Relaxed crystal structures

In2AlBAs4 (I-4), relaxed in HSE06:
{"group": "I-4", "cell": {"a": 5.695, "c": 11.093}, "sites": [["In", "2a", 0, 0, 0], ["In", "2c", 0, 0.5, 0.25], ["Al", "2b", 0, 0, 0.5], ["B", "2d", 0, 0.5, 0.75], ["As", "8g", 0.1964, 0.279, 0.6353]]}

In3AlAs4 (I-42m), relaxed in HSE06:
{"group": "I-42m", "cell": {"a": 5.996, "c": 11.977}, "sites": [["Al", "2a", 0, 0, 0], ["In", "2b", 0, 0, 0.5], ["In", "4d", 0, 0.5, 0.25], ["As", "8i", 0.2376, 0.2376, 0.1199]]}

KAlAs4 (Pnma), relaxed in HSE06:
{"group": "Pnma", "cell": {"a": 9.825, "b": 3.778, "c": 16.818}, "sites": [["K", "4c", 0.6758, 0.75, 0.0682], ["Al", "4c", 0.1675, 0.25, 0.1354], ["As", "4c", 0.3192, 0.75, 0.1088], ["As", "4c", 0.9663, 0.25, 0.0444], ["As", "4c", 0.5812, 0.25, 0.2258], ["As", "4c", 0.4171, 0.75, 0.243]]}

CsAlAs4 (Pnma), relaxed in HSE06:
{"group": "Pnma", "cell": {"a": 10.212, "b": 3.815, "c": 17.453}, "sites": [["Cs", "4c", 0.6702, 0.75, 0.069], ["Al", "4c", 0.1539, 0.25, 0.1377], ["As", "4c", 0.3016, 0.75, 0.119], ["As", "4c", 0.9695, 0.25, 0.0428], ["As", "4c", 0.5528, 0.25, 0.2324], ["As", "4c", 0.3958, 0.75, 0.2486]]}

In3AlAs4 (R3m), relaxed in HSE06:
{"group": "R3m", "cell": {"a": 4.241, "c": 41.634}, "sites": [["Al", "3a", 0, 0, 0], ["In", "3a", 0, 0, 0.2524], ["In", "3a", 0, 0, 0.5], ["In", "3a", 0, 0, 0.7479], ["As", "3a", 0, 0, 0.0589], ["As", "3a", 0, 0, 0.3161], ["As", "3a", 0, 0, 0.5634], ["As", "3a", 0, 0, 0.8111]]}
